Relaxed structures: Fm-3m CaSe(100) on Pmmm KAuO2(010)

2 cells of CaSe(100) on 2 of KAuO2(010), with [010] along [001]; the film is strained by +2.2% and −1.9% in the plane and +0.2% along its normal. The learned potential PET-MAD placed the film on the substrate, for up to three pairs of terminations. DFT then relaxed up to 6 Å on each side of the interface, with the rest of the substrate held and the rest of the film rigid, and the same atoms of each slab alone.

The interface (14 Au, 14 Ca, 14 K, 28 O and 14 Se atoms), relaxed in r2SCAN+rVV10:
84
Lattice="0 5.8059 0 -6.0499 0 0 0 0 60.48" pbc="T T F"
K -6.045 5.803 7.9
O -4.54 1.58 9.419
O -1.503 1.58 9.423
Au -3.022 2.902 9.409
O -4.539 4.225 9.422
O -1.505 4.225 9.426
Au -6.046 2.903 9.468
K -3.022 0.001 11.071
K -6.047 0.001 11.254
O -4.537 1.575 12.954
O -1.513 1.575 12.953
Au -3.024 2.904 12.959
Au 0 2.904 12.954
O -4.538 4.232 12.953
O -1.513 4.232 12.953
K -3.025 0 14.704
K 0 0 14.704
O -4.537 1.568 16.464
O -1.512 1.568 16.464
Au -3.025 2.903 16.464
Au 0 2.903 16.464
O -4.537 4.238 16.464
O -1.512 4.238 16.464
K -3.025 0 18.223
K 0 0 18.223
O -4.537 1.568 19.983
O -1.512 1.568 19.983
Au -3.025 2.903 19.983
Au 0 2.903 19.983
O -4.537 4.238 19.983
O -1.512 4.238 19.983
K -3.025 0 21.743
K 0 0 21.743
O -4.537 1.568 23.502
O -1.512 1.568 23.502
Au -3.025 2.903 23.502
Au 0 2.903 23.502
O -4.537 4.238 23.502
O -1.512 4.238 23.502
K -3.025 0 25.262
K 0 0 25.262
O -4.544 1.573 27.027
O -1.517 1.573 27.028
Au -3.031 2.902 27.02
Au -0.006 2.902 27.027
O -4.545 4.231 27.026
O -1.517 4.231 27.022
K -3.033 5.802 28.677
K -0.009 5.8 28.914
O -4.548 1.578 30.538
Au -3.038 2.894 30.518
O -1.527 4.211 30.527
O -1.525 1.578 30.566
Au -0.013 2.895 30.559
O -4.55 4.211 30.567
K -3.037 5.796 31.926
Se -4.506 1.383 34.763
Se -1.55 4.356 34.76
Ca -1.455 1.466 34.865
Ca -4.599 4.272 34.862
Ca -4.526 1.405 37.727
Ca -1.529 4.331 37.726
Se -1.503 1.428 37.758
Se -4.553 4.308 37.758
Se -4.54 1.416 40.698
Ca -1.516 1.416 40.698
Ca -4.54 4.319 40.698
Se -1.516 4.319 40.698
Ca -4.54 1.416 43.664
Se -1.516 1.416 43.664
Se -4.54 4.319 43.664
Ca -1.516 4.319 43.664
Se -4.54 1.416 46.63
Ca -1.516 1.416 46.63
Ca -4.54 4.319 46.63
Se -1.516 4.319 46.63
Ca -4.535 1.417 49.609
Se -1.515 1.418 49.567
Se -4.54 4.321 49.567
Ca -1.51 4.32 49.609
Ca -1.512 1.418 52.459
Ca -4.537 4.321 52.459
Se -4.538 1.419 52.574
Se -1.513 4.322 52.574

The strained slab of Fm-3m CaSe(100) alone (14 Ca and 14 Se atoms), relaxed in r2SCAN+rVV10:
28
Lattice="0 5.8059 0 -6.0499 0 0 0 0 32" pbc="T T F"
Se -4.541 1.415 7.089
Se -1.516 4.317 7.09
Ca -1.515 1.412 7.204
Ca -4.541 4.317 7.205
Ca -4.542 1.413 10.056
Se -1.518 1.413 10.098
Se -4.544 4.316 10.097
Ca -1.516 4.315 10.056
Se -4.543 1.412 13.035
Ca -1.518 1.412 13.035
Ca -4.543 4.314 13.035
Se -1.518 4.314 13.035
Ca -4.543 1.412 16.001
Se -1.518 1.412 16.001
Se -4.543 4.314 16.001
Ca -1.518 4.314 16.001
Se -4.543 1.412 18.967
Ca -1.518 1.412 18.967
Ca -4.543 4.314 18.967
Se -1.518 4.314 18.967
Ca -4.538 1.413 21.946
Se -1.518 1.413 21.904
Se -4.543 4.316 21.904
Ca -1.513 4.316 21.946
Ca -1.514 1.414 24.796
Ca -4.539 4.317 24.796
Se -4.54 1.415 24.911
Se -1.515 4.318 24.911
